Relaxed structures from a DFT study of Zr on Si's site at the coherent twin boundary on (111) in Si (Fd-3m)

They can include metastable forms, forms that only their symmetry keeps from distorting, and reference structures, such as a clean host or a free molecule. Many lattices were held, and may come from another functional. Learned potentials proposed many of the starting structures, and made any amorphous part.

A periodic cell with the fault and a point defect at one site (287 Si and 1 Zr atoms), relaxed in r2SCAN:
288
Lattice="11.54 -6.6626 0 0 13.3252 0 0 0 37.7229" pbc="T T T"
Si 3.847 -0.04 0.033
Si 7.699 -0.003 -0.002
Si 1.89 3.35 0.035
Si 5.804 3.351 0.033
Si 3.847 6.669 -0.002
Si 11.534 6.659 -0.001
Zr 3.847 2.221 2.244
Si 9.562 -3.318 2.347
Si 7.7 -0.004 2.347
Si 11.501 0.041 2.346
Si 9.671 3.344 2.346
Si 3.846 6.67 2.347
Si 7.731 6.703 2.347
Si 11.532 6.658 2.348
Si 1.908 9.94 2.347
Si 5.787 9.94 2.346
Si 3.846 -0.314 2.408
Si 1.652 3.487 2.411
Si 6.042 3.489 2.408
Si 7.693 -4.442 3.144
Si 9.616 -1.11 3.139
Si 9.616 5.552 3.139
Si 0 8.884 3.144
Si 3.847 8.883 3.139
Si 11.424 -4.458 3.156
Si 5.841 -1.202 3.156
Si 7.807 2.205 3.156
Si 1.879 5.66 3.156
Si 5.813 5.659 3.156
Si 1.852 12.124 3.156
Si 3.845 2.221 5.108
Si 7.693 -4.442 5.495
Si 11.536 -4.449 5.5
Si 5.777 -1.109 5.499
Si 9.615 -1.11 5.493
Si 7.695 2.214 5.499
Si 1.927 5.559 5.499
Si 5.764 5.558 5.499
Si 9.617 5.553 5.493
Si -0.001 8.883 5.495
Si 3.846 8.882 5.493
Si 1.915 12.216 5.499
Si 1.988 1.148 6.173
Si 5.704 1.149 6.173
Si 3.846 4.366 6.173
Si 3.846 -2.221 6.264
Si 7.695 -2.222 6.28
Si 9.618 1.11 6.28
Si -0.001 4.442 6.265
Si 7.693 4.442 6.264
Si 11.538 4.441 6.28
Si 1.923 7.776 6.28
Si 5.77 7.776 6.28
Si 9.614 7.772 6.28
Si 1.94 1.121 8.55
Si 5.752 1.12 8.55
Si 3.845 4.422 8.55
Si 3.846 -2.217 8.617
Si 7.695 -2.221 8.627
Si 9.617 1.109 8.627
Si 0.002 4.44 8.617
Si 7.689 4.44 8.616
Si 11.537 4.441 8.627
Si 1.923 7.775 8.628
Si 5.768 7.775 8.628
Si 9.614 7.771 8.628
Si 5.767 -3.329 9.41
Si 9.619 -3.33 9.409
Si 0.018 0.011 9.379
Si 3.846 0.011 9.381
Si 7.673 0.011 9.379
Si 1.932 3.326 9.382
Si 5.76 3.326 9.381
Si 9.612 3.332 9.409
Si 3.846 6.641 9.38
Si 0 6.66 9.41
Si 7.692 6.659 9.409
Si 1.925 9.997 9.409
Si 5.768 -3.331 11.781
Si 9.617 -3.33 11.781
Si 0.008 0.005 11.76
Si 3.846 0.004 11.761
Si 7.684 0.005 11.76
Si 1.926 3.329 11.761
Si 5.766 3.329 11.76
Si 9.615 3.332 11.781
Si -0.001 6.661 11.781
Si 3.846 6.653 11.76
Si 7.693 6.661 11.781
Si 1.924 9.994 11.781
Si 9.621 -5.554 12.56
Si 3.846 -2.215 12.562
Si 7.692 -2.216 12.56
Si 1.926 1.112 12.558
Si 5.766 1.112 12.558
Si 9.611 1.108 12.56
Si 0.004 4.439 12.562
Si 3.846 4.438 12.558
Si 7.687 4.438 12.562
Si 1.927 7.77 12.56
Si 5.765 7.769 12.56
Si 0 11.11 12.56
Si 9.619 -5.554 14.915
Si 3.846 -2.217 14.916
Si 7.693 -2.218 14.915
Si 1.924 1.111 14.914
Si 5.769 1.111 14.914
Si 9.614 1.109 14.915
Si 0.003 4.44 14.916
Si 3.847 4.44 14.914
Si 7.69 4.44 14.916
Si 1.926 7.772 14.915
Si 5.767 7.772 14.915
Si 0 11.107 14.915
Si 7.693 -4.442 15.696
Si 1.923 -1.109 15.702
Si 5.77 -1.109 15.702
Si 9.618 -1.112 15.701
Si 0.001 2.22 15.702
Si 3.846 2.221 15.702
Si 7.692 2.22 15.702
Si 1.925 5.551 15.702
Si 5.768 5.551 15.702
Si 9.614 5.551 15.701
Si 0 8.883 15.696
Si 3.846 8.885 15.701
Si 7.693 -4.442 18.054
Si 1.923 -1.11 18.058
Si 5.77 -1.11 18.058
Si 9.618 -1.111 18.058
Si 0.001 2.22 18.058
Si 3.847 2.221 18.058
Si 7.693 2.22 18.058
Si 1.924 5.552 18.058
Si 5.769 5.552 18.058
Si 9.616 5.552 18.058
Si 0 8.884 18.054
Si 3.847 8.884 18.058
Si 5.771 -3.331 18.843
Si 9.616 -3.332 18.843
Si -0.001 -0.001 18.845
Si 3.847 0 18.844
Si 7.694 -0.001 18.845
Si 1.923 3.331 18.845
Si 5.77 3.331 18.845
Si 9.617 3.33 18.843
Si 0 6.663 18.843
Si 3.847 6.663 18.845
Si 7.693 6.663 18.843
Si 1.923 9.994 18.843
Si 5.771 -3.331 21.201
Si 9.617 -3.332 21.201
Si 0 0 21.202
Si 3.847 0 21.201
Si 7.694 0 21.202
Si 1.924 3.331 21.201
Si 5.77 3.331 21.201
Si 9.617 3.331 21.201
Si 0.001 6.663 21.201
Si 3.847 6.663 21.202
Si 7.693 6.663 21.201
Si 1.923 9.994 21.201
Si 9.616 -5.552 21.988
Si 3.847 -2.221 21.986
Si 7.694 -2.221 21.988
Si 1.923 1.11 21.987
Si 5.77 1.11 21.987
Si 9.617 1.11 21.988
Si 0 4.442 21.987
Si 3.847 4.442 21.987
Si 7.694 4.442 21.986
Si 1.923 7.773 21.988
Si 5.77 7.773 21.988
Si 0 11.104 21.988
Si 9.617 -5.552 24.345
Si 3.847 -2.221 24.343
Si 7.694 -2.221 24.345
Si 1.924 1.11 24.343
Si 5.77 1.11 24.343
Si 9.617 1.11 24.345
Si 0 4.442 24.343
Si 3.847 4.442 24.344
Si 7.694 4.442 24.343
Si 1.924 7.773 24.345
Si 5.771 7.773 24.345
Si 0 11.104 24.345
Si 7.694 -4.442 25.131
Si 1.924 -1.111 25.129
Si 5.77 -1.111 25.129
Si 9.617 -1.111 25.131
Si 0.001 2.221 25.129
Si 3.847 2.22 25.129
Si 7.693 2.221 25.129
Si 1.924 5.552 25.129
Si 5.77 5.552 25.129
Si 9.617 5.552 25.131
Si 0 8.883 25.131
Si 3.847 8.884 25.131
Si 7.694 -4.442 27.486
Si 1.925 -1.11 27.484
Si 5.77 -1.11 27.484
Si 9.618 -1.111 27.486
Si 0.001 2.221 27.484
Si 3.847 2.221 27.484
Si 7.693 2.221 27.484
Si 1.924 5.551 27.484
Si 5.771 5.551 27.484
Si 9.617 5.552 27.486
Si 0.001 8.883 27.487
Si 3.847 8.883 27.486
Si 5.771 -3.33 28.275
Si 9.618 -3.332 28.275
Si 0.001 0 28.273
Si 3.847 0 28.274
Si 7.693 0 28.273
Si 1.925 3.33 28.274
Si 5.77 3.33 28.274
Si 9.616 3.33 28.275
Si 0.002 6.661 28.275
Si 3.847 6.661 28.273
Si 7.693 6.661 28.275
Si 1.924 9.995 28.275
Si 0.002 0.001 30.648
Si 3.847 0.001 30.65
Si 7.692 0.001 30.648
Si 1.925 3.33 30.65
Si 5.769 3.33 30.65
Si 3.847 6.66 30.648
Si 5.77 -3.329 30.651
Si 9.619 -3.333 30.651
Si 9.615 3.33 30.651
Si 0.003 6.661 30.651
Si 7.691 6.661 30.651
Si 1.924 9.996 30.651
Si 7.694 -4.442 31.436
Si 1.925 -1.107 31.442
Si 5.77 -1.107 31.442
Si 9.616 -1.11 31.434
Si 0.004 2.219 31.442
Si 3.847 2.221 31.442
Si 7.69 2.219 31.442
Si 1.927 5.549 31.442
Si 5.768 5.549 31.442
Si 9.618 5.553 31.434
Si 0.001 8.883 31.436
Si 3.847 8.882 31.434
Si 7.693 -4.442 33.788
Si 1.926 -1.106 33.799
Si 5.768 -1.106 33.799
Si 9.613 -1.109 33.787
Si 0.006 2.219 33.799
Si 3.847 2.22 33.8
Si 7.688 2.219 33.799
Si 1.927 5.547 33.799
Si 5.767 5.547 33.799
Si 9.621 5.554 33.787
Si 0 8.883 33.788
Si 3.847 8.879 33.786
Si 9.618 -5.551 34.572
Si 7.691 -2.221 34.572
Si 11.536 -2.219 34.573
Si 1.931 1.114 34.601
Si 5.763 1.114 34.601
Si 9.615 1.111 34.572
Si 3.847 4.433 34.601
Si 7.698 4.444 34.572
Si 1.923 7.77 34.572
Si 5.771 7.77 34.572
Si 0.002 11.105 34.572
Si 3.847 11.099 34.572
Si 9.618 -5.551 36.925
Si 7.691 -2.221 36.925
Si 11.523 -2.212 36.927
Si 9.616 1.112 36.925
Si 7.71 4.451 36.926
Si 1.923 7.77 36.925
Si 5.771 7.771 36.925
Si 0.002 11.104 36.925
Si 3.847 11.084 36.926
Si 1.926 1.112 36.972
Si 5.767 1.111 36.972
Si 3.846 4.438 36.972
Si 9.608 -3.333 37.718
Si 11.537 0.008 37.718
Si 9.625 3.33 37.718
Si 7.697 6.67 37.718
Si 1.918 9.986 37.718
Si 5.775 9.987 37.718

A periodic cell with the fault and a point defect at one site (287 Si and 1 Zr atoms), relaxed in r2SCAN:
288
Lattice="11.54 -6.6626 0 0 13.3252 0 0 0 37.7229" pbc="T T T"
Si 1.997 3.289 0.085
Si 3.715 -0.236 2.162
Si 5.91 3.563 2.162
Si 11.533 -6.654 2.339
Si 9.695 -3.329 2.348
Si 7.675 0.01 2.326
Si 9.646 3.321 2.328
Si 0.037 6.593 2.348
Si 3.835 6.664 2.339
Si 7.73 6.711 2.334
Si 1.9 9.938 2.334
Si 5.793 9.973 2.328
Si 2.238 3.149 2.467
Si 7.751 -4.41 3.121
Si 5.734 -1.126 3.088
Si 9.616 -1.11 3.121
Si 0.121 2.234 3.121
Si 7.689 2.259 3.088
Si 1.972 5.44 3.121
Si 9.618 5.55 3.122
Si 5.803 5.662 3.13
Si 0.001 8.817 3.121
Si 3.849 8.882 3.122
Si 1.845 12.131 3.13
Zr 4.575 1.801 3.421
Si 7.668 -4.417 5.477
Si 11.509 -4.432 5.476
Si 5.722 -1.079 5.463
Si 9.599 -1.101 5.476
Si 7.641 2.246 5.463
Si 11.505 2.23 5.477
Si 1.899 5.574 5.476
Si 5.755 5.572 5.487
Si 9.595 5.569 5.478
Si 3.821 8.893 5.478
Si 1.899 12.217 5.487
Si 3.683 2.316 5.748
Si 9.586 -5.533 6.267
Si 7.662 -2.189 6.254
Si 11.523 -2.211 6.268
Si 5.704 1.148 6.287
Si 9.574 1.121 6.254
Si 7.671 4.461 6.268
Si 11.51 4.451 6.269
Si 1.891 7.79 6.267
Si 5.747 7.794 6.269
Si 3.819 11.113 6.268
Si 1.822 1.085 6.352
Si 3.818 4.543 6.352
Si 7.662 -2.199 8.613
Si 11.512 -2.206 8.622
Si 5.735 1.13 8.64
Si 9.581 1.126 8.612
Si 7.668 4.457 8.624
Si 11.509 4.454 8.626
Si 1.894 7.791 8.623
Si 5.743 7.793 8.626
Si 9.586 7.788 8.623
Si 3.82 11.117 8.623
Si 1.859 1.104 8.683
Si 3.819 4.499 8.683
Si 5.747 -3.313 9.411
Si 9.586 -3.314 9.405
Si 3.811 0.009 9.418
Si 7.664 0.016 9.414
Si 11.509 0.017 9.405
Si 1.893 3.348 9.419
Si 9.589 3.342 9.411
Si 5.743 3.357 9.418
Si 7.664 6.679 9.412
Si 1.893 10.01 9.412
Si 3.818 6.711 9.45
Si 11.484 6.663 9.45
Si 5.749 -3.317 11.786
Si 9.592 -3.318 11.782
Si 3.824 0.011 11.792
Si 7.671 0.012 11.788
Si 11.516 0.014 11.782
Si 1.898 3.345 11.792
Si 5.748 3.344 11.792
Si 9.593 3.341 11.786
Si 3.823 6.69 11.813
Si 7.668 6.675 11.787
Si 11.504 6.668 11.813
Si 1.9 10.009 11.787
Si 7.672 -2.208 12.575
Si 11.514 -2.207 12.573
Si 1.897 1.121 12.576
Si 5.748 1.122 12.577
Si 9.594 1.122 12.575
Si 11.515 4.447 12.584
Si 3.824 4.458 12.576
Si 7.672 4.454 12.576
Si 1.893 7.791 12.583
Si 5.752 7.791 12.584
Si 9.585 7.789 12.582
Si 3.825 11.115 12.576
Si 9.595 -5.54 14.933
Si 3.829 -2.212 14.928
Si 7.676 -2.211 14.928
Si 11.521 -2.21 14.926
Si 1.906 1.12 14.928
Si 5.752 1.12 14.929
Si 9.599 1.12 14.928
Si 11.522 4.448 14.934
Si 3.829 4.452 14.928
Si 7.676 4.452 14.928
Si 1.901 7.785 14.933
Si 5.756 7.786 14.934
Si 7.676 -4.429 15.719
Si 11.523 -4.432 15.71
Si 5.753 -1.102 15.711
Si 9.599 -1.101 15.711
Si 3.829 2.23 15.711
Si 7.677 2.23 15.711
Si 11.52 2.229 15.719
Si 1.905 5.561 15.71
Si 5.754 5.562 15.711
Si 9.599 5.562 15.712
Si 3.829 8.893 15.712
Si 1.906 12.223 15.711
Si 7.682 -4.434 18.07
Si 11.529 -4.435 18.064
Si 1.912 -1.104 18.065
Si 5.759 -1.104 18.065
Si 9.605 -1.104 18.065
Si 3.835 2.227 18.065
Si 7.682 2.227 18.065
Si 11.527 2.227 18.07
Si 1.912 5.558 18.064
Si 5.759 5.558 18.065
Si 9.605 5.559 18.066
Si 3.835 8.89 18.066
Si 11.529 -6.656 18.848
Si 9.607 -3.325 18.85
Si 3.836 0.006 18.849
Si 7.682 0.006 18.848
Si 1.913 3.337 18.848
Si 5.759 3.337 18.849
Si 3.836 6.668 18.848
Si 7.682 6.669 18.85
Si 1.912 10 18.85
Si 5.758 -3.325 18.851
Si 11.529 0.005 18.85
Si 9.605 3.338 18.85
Si 11.536 -6.66 21.202
Si 5.765 -3.328 21.204
Si 9.612 -3.328 21.203
Si 3.842 0.003 21.203
Si 7.689 0.003 21.202
Si 11.535 0.002 21.203
Si 1.919 3.334 21.202
Si 5.765 3.334 21.203
Si 9.612 3.334 21.204
Si 3.842 6.665 21.202
Si 7.689 6.665 21.203
Si 1.919 9.997 21.203
Si 9.613 -5.55 21.986
Si 3.843 -2.218 21.987
Si 7.689 -2.219 21.986
Si 11.536 -2.219 21.986
Si 1.92 1.113 21.986
Si 5.766 1.112 21.986
Si 9.612 1.113 21.986
Si 3.843 4.444 21.986
Si 7.689 4.443 21.987
Si 11.536 4.444 21.986
Si 1.919 7.775 21.986
Si 5.766 7.775 21.986
Si 9.619 -5.553 24.339
Si 3.85 -2.222 24.34
Si 7.695 -2.222 24.34
Si 1.926 1.11 24.34
Si 5.772 1.109 24.34
Si 9.618 1.109 24.34
Si 0.002 4.441 24.338
Si 3.849 4.44 24.34
Si 7.696 4.44 24.34
Si 1.925 7.772 24.339
Si 5.772 7.772 24.34
Si 0.002 11.104 24.34
Si 7.696 -4.443 25.122
Si 1.927 -1.112 25.122
Si 5.773 -1.112 25.124
Si 9.619 -1.112 25.122
Si 0.002 2.22 25.121
Si 3.849 2.219 25.123
Si 7.696 2.219 25.124
Si 5.773 5.55 25.122
Si 1.925 5.55 25.121
Si 9.619 5.551 25.123
Si 0.002 8.882 25.122
Si 3.849 8.882 25.123
Si 7.702 -4.446 27.474
Si 1.934 -1.115 27.473
Si 5.78 -1.115 27.476
Si 9.626 -1.115 27.474
Si 0.008 2.219 27.472
Si 3.856 2.216 27.475
Si 7.702 2.215 27.476
Si 1.93 5.547 27.472
Si 5.78 5.546 27.473
Si 9.626 5.549 27.474
Si 0.008 8.878 27.474
Si 3.855 8.878 27.474
Si 5.779 -3.337 28.26
Si 9.625 -3.336 28.262
Si 0.012 -0.003 28.254
Si 3.857 -0.005 28.263
Si 7.705 -0.007 28.265
Si 1.932 3.326 28.261
Si 5.78 3.325 28.263
Si 9.626 3.327 28.26
Si 0.008 6.658 28.262
Si 3.855 6.654 28.254
Si 7.702 6.659 28.26
Si 1.931 9.989 28.26
Si 9.632 -3.339 30.635
Si 0.022 -0.004 30.624
Si 3.864 -0.009 30.636
Si 7.716 -0.013 30.639
Si 1.938 3.323 30.633
Si 5.787 3.321 30.636
Si 9.634 3.324 30.633
Si 3.861 6.646 30.624
Si 0.014 6.654 30.635
Si 7.71 6.655 30.633
Si 1.938 9.984 30.633
Si 5.785 9.983 30.633
Si 7.71 -4.45 31.423
Si 1.94 -1.119 31.419
Si 5.79 -1.121 31.42
Si 9.639 -1.123 31.435
Si 0.015 2.214 31.42
Si 3.862 2.213 31.422
Si 7.713 2.21 31.42
Si 1.937 5.543 31.42
Si 5.786 5.543 31.419
Si 9.642 5.55 31.405
Si 0.016 8.874 31.423
Si 3.862 8.863 31.405
Si 7.713 -4.453 33.777
Si 1.945 -1.124 33.771
Si 5.795 -1.127 33.771
Si 9.652 -1.131 33.794
Si 0.02 2.212 33.772
Si 3.863 2.211 33.774
Si 7.72 2.207 33.771
Si 1.941 5.539 33.772
Si 5.792 5.54 33.771
Si 9.655 5.553 33.751
Si 3.865 8.85 33.751
Si 0.02 8.871 33.777
Si 5.791 1.098 34.548
Si 7.739 4.442 34.515
Si 3.869 11.065 34.515
Si 9.639 -5.56 34.559
Si 7.719 -2.233 34.565
Si 1.939 1.1 34.554
Si 9.64 1.094 34.565
Si 0.039 4.419 34.59
Si 3.864 4.434 34.554
Si 1.941 7.757 34.559
Si 5.79 7.759 34.556
Si 0.023 11.094 34.557
Si 9.641 -5.558 36.917
Si 7.727 -2.236 36.922
Si 1.936 1.109 36.907
Si 5.792 1.097 36.902
Si 9.646 1.089 36.923
Si 3.854 4.431 36.907
Si 7.753 4.45 36.855
Si 1.94 7.754 36.917
Si 5.79 7.758 36.914
Si 3.869 11.048 36.855
Si 0.023 11.095 36.914
Si 0.072 4.4 36.957
Si 3.855 -0.06 37.584
Si 5.826 3.354 37.584
Si 5.795 -3.344 37.692
Si 9.657 -3.339 37.714
Si 0.02 -0.011 37.704
Si 7.71 -0.009 37.694
Si 9.64 3.316 37.692
Si 0.027 6.631 37.714
Si 3.866 6.651 37.704
Si 7.717 6.656 37.696
Si 1.941 9.976 37.696

A periodic cell with the fault and a point defect at one site (287 Si and 1 Zr atoms), relaxed in r2SCAN:
288
Lattice="11.54 -6.6626 0 0 13.3252 0 0 0 37.7229" pbc="T T T"
Si 3.842 -0.228 2.248
Si 1.727 3.441 2.25
Si 5.969 3.446 2.245
Si 9.585 -3.327 2.337
Si 7.692 -0.003 2.333
Si 11.518 0.022 2.337
Si 9.645 3.335 2.337
Si 3.844 6.663 2.333
Si 7.71 6.685 2.337
Si 11.535 6.659 2.333
Si 1.911 9.964 2.337
Si 5.778 9.964 2.337
Si 11.486 -4.447 3.127
Si 5.795 -1.155 3.126
Si 9.613 -1.111 3.125
Zr 3.851 2.22 3.134
Si 7.744 2.217 3.127
Si 11.538 2.219 3.128
Si 1.897 5.596 3.126
Si 5.792 5.598 3.127
Si 9.614 5.551 3.125
Si 3.845 8.881 3.125
Si 7.691 8.883 3.128
Si 1.892 12.17 3.127
Si 11.536 -4.44 5.486
Si 5.766 -1.116 5.486
Si 9.611 -1.11 5.482
Si 7.694 2.223 5.486
Si 11.538 2.219 5.486
Si 1.917 5.551 5.486
Si 5.773 5.551 5.486
Si 9.618 5.552 5.482
Si 3.845 8.878 5.482
Si 7.692 8.882 5.486
Si 1.923 12.209 5.486
Si 3.844 2.219 5.739
Si 7.691 -2.222 6.272
Si 11.534 -2.22 6.271
Si 1.89 1.091 6.317
Si 5.8 1.091 6.316
Si 9.615 1.109 6.272
Si 7.696 4.443 6.271
Si 11.539 4.44 6.272
Si 3.845 4.477 6.317
Si 1.922 7.771 6.272
Si 5.769 7.772 6.272
Si 9.615 7.772 6.272
Si 3.845 11.098 6.271
Si 7.695 -2.223 8.628
Si 11.538 -2.222 8.626
Si 9.617 1.107 8.628
Si 7.693 4.44 8.626
Si 11.536 4.44 8.628
Si 1.923 7.774 8.628
Si 5.768 7.774 8.628
Si 9.614 7.769 8.628
Si 3.845 11.102 8.626
Si 1.898 1.095 8.659
Si 5.793 1.095 8.659
Si 3.846 4.468 8.659
Si 5.771 -3.331 9.414
Si 9.616 -3.335 9.414
Si 3.846 -0.003 9.414
Si 7.71 -0.012 9.44
Si 1.921 3.33 9.414
Si 5.77 3.33 9.415
Si 9.615 3.327 9.414
Si 0.001 6.662 9.414
Si 3.846 6.681 9.44
Si 7.69 6.662 9.414
Si 11.521 6.651 9.44
Si 1.92 9.994 9.414
Si 5.771 -3.331 11.789
Si 9.617 -3.334 11.789
Si 3.846 -0.002 11.789
Si 7.701 -0.006 11.806
Si 1.922 3.33 11.789
Si 5.77 3.33 11.789
Si 9.615 3.328 11.789
Si 0.001 6.661 11.789
Si 3.846 6.671 11.806
Si 7.691 6.661 11.789
Si 11.531 6.656 11.806
Si 1.922 9.994 11.789
Si 7.695 -2.227 12.582
Si 1.921 1.108 12.576
Si 5.771 1.108 12.576
Si 9.621 1.11 12.582
Si -0.001 4.44 12.576
Si 3.846 4.442 12.576
Si 7.693 4.44 12.576
Si 11.538 4.435 12.582
Si 1.919 7.775 12.582
Si 5.773 7.775 12.582
Si 9.611 7.772 12.582
Si 3.846 11.102 12.576
Si 7.694 -2.225 14.933
Si 1.923 1.109 14.928
Si 5.77 1.109 14.928
Si 9.619 1.11 14.933
Si 0 4.441 14.928
Si 3.846 4.44 14.928
Si 7.693 4.441 14.928
Si 1.921 7.773 14.933
Si 5.772 7.774 14.933
Si 9.614 7.773 14.933
Si -0.001 11.101 14.933
Si 3.846 11.103 14.928
Si 5.77 -1.112 15.711
Si 9.617 -1.112 15.712
Si 0 2.22 15.711
Si 3.846 2.22 15.711
Si 7.693 2.22 15.711
Si 1.923 5.551 15.711
Si 5.77 5.551 15.711
Si 9.616 5.551 15.712
Si 0 8.882 15.719
Si 3.846 8.883 15.712
Si 7.693 8.882 15.719
Si 1.923 12.213 15.711
Si 7.693 -4.443 18.07
Si 1.923 -1.111 18.065
Si 5.769 -1.111 18.065
Si 9.617 -1.111 18.066
Si 0 2.22 18.065
Si 3.846 2.22 18.065
Si 7.693 2.22 18.065
Si 1.923 5.551 18.065
Si 5.77 5.551 18.065
Si 9.616 5.551 18.066
Si 0 8.882 18.07
Si 3.846 8.883 18.066
Si 5.769 -3.332 18.85
Si 9.617 -3.332 18.85
Si 0 -0.001 18.848
Si 3.846 -0.001 18.848
Si 7.693 -0.001 18.848
Si 1.923 3.33 18.848
Si 5.769 3.33 18.848
Si 9.615 3.33 18.85
Si 0 6.661 18.85
Si 3.846 6.662 18.848
Si 7.693 6.661 18.85
Si 1.923 9.994 18.85
Si 5.769 -3.331 21.203
Si 9.616 -3.332 21.203
Si -0.001 0 21.202
Si 3.846 0 21.202
Si 7.693 0 21.202
Si 1.923 3.331 21.202
Si 5.769 3.331 21.202
Si 9.616 3.331 21.203
Si -0.001 6.662 21.203
Si 3.846 6.662 21.202
Si 7.693 6.662 21.203
Si 1.923 9.994 21.203
Si 9.616 -5.553 21.985
Si 3.846 -2.221 21.985
Si 7.693 -2.221 21.985
Si 1.923 1.11 21.985
Si 5.769 1.11 21.985
Si 9.616 1.11 21.985
Si -0.001 4.441 21.985
Si 3.846 4.441 21.985
Si 7.692 4.441 21.985
Si 1.923 7.773 21.985
Si 5.769 7.772 21.985
Si -0.001 11.104 21.985
Si 9.616 -5.552 24.339
Si 3.846 -2.221 24.338
Si 7.692 -2.221 24.339
Si 11.539 -2.221 24.338
Si 1.922 1.11 24.338
Si 5.769 1.11 24.339
Si 9.615 1.11 24.339
Si 3.845 4.442 24.339
Si 7.692 4.442 24.338
Si 1.922 7.773 24.339
Si 5.769 7.773 24.339
Si -0.001 11.104 24.339
Si 7.692 -4.442 25.121
Si 1.923 -1.111 25.12
Si 5.768 -1.111 25.121
Si 9.615 -1.111 25.121
Si -0.001 2.221 25.12
Si 3.845 2.221 25.121
Si 7.692 2.221 25.12
Si 11.539 2.221 25.121
Si 1.921 5.552 25.12
Si 5.769 5.551 25.12
Si 9.615 5.552 25.121
Si 3.845 8.883 25.121
Si 7.692 -4.442 27.472
Si 1.923 -1.111 27.472
Si 5.768 -1.111 27.472
Si 9.615 -1.11 27.472
Si -0.001 2.222 27.471
Si 3.845 2.221 27.473
Si 7.692 2.222 27.471
Si 11.539 2.221 27.472
Si 1.921 5.551 27.472
Si 5.77 5.551 27.471
Si 9.615 5.552 27.472
Si 3.845 8.884 27.472
Si 5.769 -3.332 28.259
Si 9.615 -3.332 28.259
Si 0 0.001 28.254
Si 3.845 0 28.26
Si 7.69 0.001 28.254
Si 11.538 0 28.259
Si 1.922 3.331 28.26
Si 5.768 3.331 28.26
Si 9.615 3.331 28.259
Si 3.845 6.661 28.254
Si 7.692 6.663 28.259
Si 1.921 9.994 28.259
Si 9.614 -3.331 30.631
Si 0.002 0.002 30.624
Si 3.845 0 30.634
Si 7.688 0.002 30.624
Si 11.537 0 30.632
Si 1.921 3.331 30.633
Si 5.768 3.331 30.633
Si 9.616 3.331 30.631
Si 3.845 6.658 30.624
Si 7.692 6.663 30.632
Si 1.921 9.993 30.632
Si 5.768 9.992 30.632
Si 7.692 -4.442 31.42
Si 11.538 -4.442 31.417
Si 5.769 -1.111 31.417
Si 9.609 -1.107 31.41
Si 3.845 2.221 31.423
Si 7.692 2.22 31.417
Si 11.538 2.221 31.42
Si 1.922 5.553 31.417
Si 5.768 5.553 31.417
Si 9.621 5.555 31.409
Si 3.845 8.876 31.41
Si 1.921 12.214 31.417
Si 11.535 -4.441 33.769
Si 5.767 -1.113 33.769
Si 9.603 -1.104 33.758
Si 3.844 2.22 33.776
Si 7.692 2.221 33.769
Si 11.537 2.22 33.773
Si 1.919 5.552 33.769
Si 5.769 5.552 33.769
Si 9.626 5.558 33.757
Si 3.844 8.869 33.758
Si 7.691 8.883 33.773
Si 1.921 12.212 33.769
Si 11.523 -2.213 34.53
Si 7.706 4.45 34.529
Si 3.844 11.086 34.53
Si 9.615 -5.552 34.557
Si 7.689 -2.221 34.556
Si 1.918 1.108 34.555
Si 5.769 1.108 34.555
Si 9.613 1.111 34.557
Si 3.844 4.443 34.555
Si 1.92 7.771 34.556
Si 5.768 7.771 34.557
Si -0.001 11.104 34.557
Si 7.69 -2.223 36.913
Si 11.517 -2.211 36.875
Si 1.915 1.106 36.91
Si 5.772 1.105 36.911
Si 9.615 1.11 36.913
Si 3.843 4.447 36.911
Si 11.537 4.439 36.913
Si 7.711 4.452 36.874
Si 1.919 7.772 36.913
Si 5.769 7.772 36.913
Si 9.613 7.773 36.913
Si 3.843 11.08 36.875
Si 3.844 -0.032 37.647
Si 1.894 3.345 37.648
Si 5.794 3.345 37.645
Si 9.613 -3.332 37.699
Si 7.694 -0.003 37.7
Si 11.537 -0.001 37.699
Si 9.614 3.331 37.699
Si 3.844 6.665 37.7
Si 7.691 6.661 37.699
Si 11.534 6.659 37.7
Si 1.921 9.992 37.7
Si 5.767 9.992 37.7
